Relaxed crystal structures

Mg3ZnTa2O9 (P3c1), relaxed in r2SCAN+rVV10:
{"group": "P3c1", "cell": {"a": 5.146, "c": 14.031}, "sites": [["Ta", "2a", 0, 0, 0.359], ["Ta", "2a", 0, 0, 0.1412], ["Zn", "2b", "1/3", "2/3", 0.2976], ["Mg", "2c", "2/3", "1/3", 0.1894], ["Mg", "2b", "1/3", "2/3", 0.0123], ["Mg", "2c", "2/3", "1/3", 0.4843], ["O", "6d", 0.2903, 0.0055, 0.2495], ["O", "6d", 0.3475, 0.321, 0.085], ["O", "6d", 0.658, 0.6815, 0.9173]]}

Mg3CdTa2O9 (P3c1), relaxed in r2SCAN:
{"group": "P3c1", "cell": {"a": 5.252, "c": 14.128}, "sites": [["Ta", "2a", 0, 0, 0.357], ["Ta", "2a", 0, 0, 0.1378], ["Cd", "2b", "1/3", "2/3", 0.2893], ["Mg", "2c", "2/3", "1/3", 0.1825], ["Mg", "2b", "1/3", "2/3", 0.0101], ["Mg", "2c", "2/3", "1/3", 0.4808], ["O", "6d", 0.2951, 0.0426, 0.246], ["O", "6d", 0.3442, 0.3204, 0.0825], ["O", "6d", 0.6668, 0.6875, 0.9168]]}

Mg7CdTa4O18 (P3), relaxed in r2SCAN+rVV10:
{"group": "P3", "cell": {"a": 5.19, "c": 14.042}, "sites": [["Ta", "1a", 0, 0, 0.3575], ["Ta", "1a", 0, 0, 0.1373], ["Ta", "1a", 0, 0, 0.6396], ["Ta", "1a", 0, 0, 0.8537], ["Cd", "1b", "1/3", "2/3", 0.2912], ["Mg", "1b", "1/3", "2/3", 0.5134], ["Mg", "1b", "1/3", "2/3", 0.8045], ["Mg", "1b", "1/3", "2/3", 0.0099], ["Mg", "1c", "2/3", "1/3", 0.1797], ["Mg", "1c", "2/3", "1/3", 0.9771], ["Mg", "1c", "2/3", "1/3", 0.4841], ["Mg", "1c", "2/3", "1/3", 0.6889], ["O", "3d", 0.2977, 0.0449, 0.2451], ["O", "3d", 0.3457, 0.321, 0.0796], ["O", "3d", 0.3145, 0.3353, 0.4178], ["O", "3d", 0.713, 0.0006, 0.7475], ["O", "3d", 0.6537, 0.6825, 0.9113], ["O", "3d", 0.6808, 0.6531, 0.5839]]}

Mg7HgTa4O18 (P3), relaxed in r2SCAN:
{"group": "P3", "cell": {"a": 5.213, "c": 14.125}, "sites": [["Ta", "1a", 0, 0, 0.358], ["Ta", "1a", 0, 0, 0.1342], ["Ta", "1a", 0, 0, 0.6376], ["Ta", "1a", 0, 0, 0.8509], ["Hg", "1b", "1/3", "2/3", 0.2755], ["Mg", "1b", "1/3", "2/3", 0.5092], ["Mg", "1b", "1/3", "2/3", 0.8012], ["Mg", "1b", "1/3", "2/3", 0.006], ["Mg", "1c", "2/3", "1/3", 0.1755], ["Mg", "1c", "2/3", "1/3", 0.9731], ["Mg", "1c", "2/3", "1/3", 0.4834], ["Mg", "1c", "2/3", "1/3", 0.6871], ["O", "3d", 0.2991, 0.0581, 0.2427], ["O", "3d", 0.3444, 0.3203, 0.077], ["O", "3d", 0.3128, 0.3296, 0.4181], ["O", "3d", 0.7142, 0.0012, 0.7459], ["O", "3d", 0.6549, 0.6839, 0.909], ["O", "3d", 0.6812, 0.6542, 0.583]]}

Mg3CdTa2O9 (P3), relaxed in r2SCAN+rVV10:
{"group": "P3", "cell": {"a": 5.235, "c": 14.187}, "sites": [["Ta", "1a", 0, 0, 0.3575], ["Ta", "1a", 0, 0, 0.1404], ["Ta", "1a", 0, 0, 0.6347], ["Ta", "1a", 0, 0, 0.8459], ["Cd", "1b", "1/3", "2/3", 0.2941], ["Mg", "1b", "1/3", "2/3", 0.5127], ["Mg", "1b", "1/3", "2/3", 0.7991], ["Cd", "1b", "1/3", "2/3", 0.0136], ["Mg", "1c", "2/3", "1/3", 0.1806], ["Mg", "1c", "2/3", "1/3", 0.9723], ["Mg", "1c", "2/3", "1/3", 0.4822], ["Mg", "1c", "2/3", "1/3", 0.6854], ["O", "3d", 0.2968, 0.0412, 0.246], ["O", "3d", 0.3486, 0.291, 0.0795], ["O", "3d", 0.3128, 0.3338, 0.4164], ["O", "3d", 0.7125, -0.0025, 0.7408], ["O", "3d", 0.6625, 0.6767, 0.9017], ["O", "3d", 0.6827, 0.654, 0.5798]]}

Mg5Cd3Ta4O18 (P3), relaxed in r2SCAN+rVV10:
{"group": "P3", "cell": {"a": 5.281, "c": 14.29}, "sites": [["Ta", "1a", 0, 0, 0.3535], ["Ta", "1a", 0, 0, 0.1389], ["Ta", "1a", 0, 0, 0.6403], ["Ta", "1a", 0, 0, 0.8492], ["Cd", "1b", "1/3", "2/3", 0.2905], ["Mg", "1b", "1/3", "2/3", 0.5163], ["Mg", "1b", "1/3", "2/3", 0.8007], ["Cd", "1b", "1/3", "2/3", 0.0141], ["Mg", "1c", "2/3", "1/3", 0.1787], ["Mg", "1c", "2/3", "1/3", 0.9719], ["Cd", "1c", "2/3", "1/3", 0.4745], ["Mg", "1c", "2/3", "1/3", 0.688], ["O", "3d", 0.2974, 0.0429, 0.2442], ["O", "3d", 0.3472, 0.2904, 0.0796], ["O", "3d", 0.283, 0.3403, 0.4145], ["O", "3d", 0.7148, 0.0003, 0.7453], ["O", "3d", 0.6639, 0.6786, 0.9044], ["O", "3d", 0.6782, 0.6626, 0.5866]]}

Mg3CdTa2O9 (P3c1), relaxed in r2SCAN:
{"group": "P3c1", "cell": {"a": 5.246, "c": 14.284}, "sites": [["Ta", "2a", 0, 0, 0.348], ["Ta", "2a", 0, 0, 0.1389], ["Mg", "2b", "1/3", "2/3", 0.3038], ["Mg", "2c", "2/3", "1/3", 0.1847], ["Cd", "2b", "1/3", "2/3", 0.0181], ["Mg", "2c", "2/3", "1/3", 0.4745], ["O", "6d", 0.2848, -0.0058, 0.2421], ["O", "6d", 0.3494, 0.2867, 0.0789], ["O", "6d", 0.6629, 0.6788, 0.903]]}

Mg2Cd2Ta2O9 (P-3c1), relaxed in r2SCAN:
{"group": "P-3c1", "cell": {"a": 5.316, "c": 14.664}, "sites": [["Ta", "4c", 0, 0, 0.3511], ["Cd", "4d", "1/3", "2/3", 0.0255], ["Mg", "4d", "1/3", "2/3", 0.3096], ["O", "6f", 0.2865, 0, 0.25], ["O", "12g", 0.3423, 0.2941, 0.0925]]}

Mg7HgTa4O18 (P3), relaxed in r2SCAN+rVV10:
{"group": "P3", "cell": {"a": 5.203, "c": 14.152}, "sites": [["Ta", "1a", 0, 0, 0.3585], ["Ta", "1a", 0, 0, 0.1472], ["Ta", "1a", 0, 0, 0.6371], ["Ta", "1a", 0, 0, 0.8482], ["Mg", "1b", "1/3", "2/3", 0.3118], ["Mg", "1b", "1/3", "2/3", 0.5162], ["Mg", "1b", "1/3", "2/3", 0.8049], ["Hg", "1b", "1/3", "2/3", 0.0266], ["Mg", "1c", "2/3", "1/3", 0.1914], ["Mg", "1c", "2/3", "1/3", 0.9763], ["Mg", "1c", "2/3", "1/3", 0.4822], ["Mg", "1c", "2/3", "1/3", 0.6868], ["O", "3d", 0.2874, 0.9963, 0.2512], ["O", "3d", 0.352, 0.2763, 0.0848], ["O", "3d", 0.3166, 0.3458, 0.414], ["O", "3d", 0.7103, 0.996, 0.7421], ["O", "3d", 0.6627, 0.6742, 0.9037], ["O", "3d", 0.684, 0.6538, 0.5798]]}

Mg7HgTa4O18 (P3), relaxed in r2SCAN+rVV10:
{"group": "P3", "cell": {"a": 5.202, "c": 14.001}, "sites": [["Hg", "1a", 0, 0, 0.36], ["Ta", "1a", 0, 0, 0.1036], ["Ta", "1a", 0, 0, 0.6039], ["Ta", "1a", 0, 0, 0.8182], ["Ta", "1b", "1/3", "2/3", 0.2716], ["Mg", "1b", "1/3", "2/3", 0.4791], ["Mg", "1b", "1/3", "2/3", 0.7691], ["Mg", "1b", "1/3", "2/3", -0.0231], ["Mg", "1c", "2/3", "1/3", 0.1424], ["Mg", "1c", "2/3", "1/3", 0.9402], ["Mg", "1c", "2/3", "1/3", 0.4434], ["Mg", "1c", "2/3", "1/3", 0.6514], ["O", "3d", 0.2998, 0.9722, 0.1981], ["O", "3d", 0.3416, 0.3072, 0.0403], ["O", "3d", 0.3983, 0.4222, 0.3696], ["O", "3d", 0.7124, 0.0002, 0.7096], ["O", "3d", 0.6526, 0.6825, 0.8734], ["O", "3d", 0.6868, 0.6566, 0.5444]]}
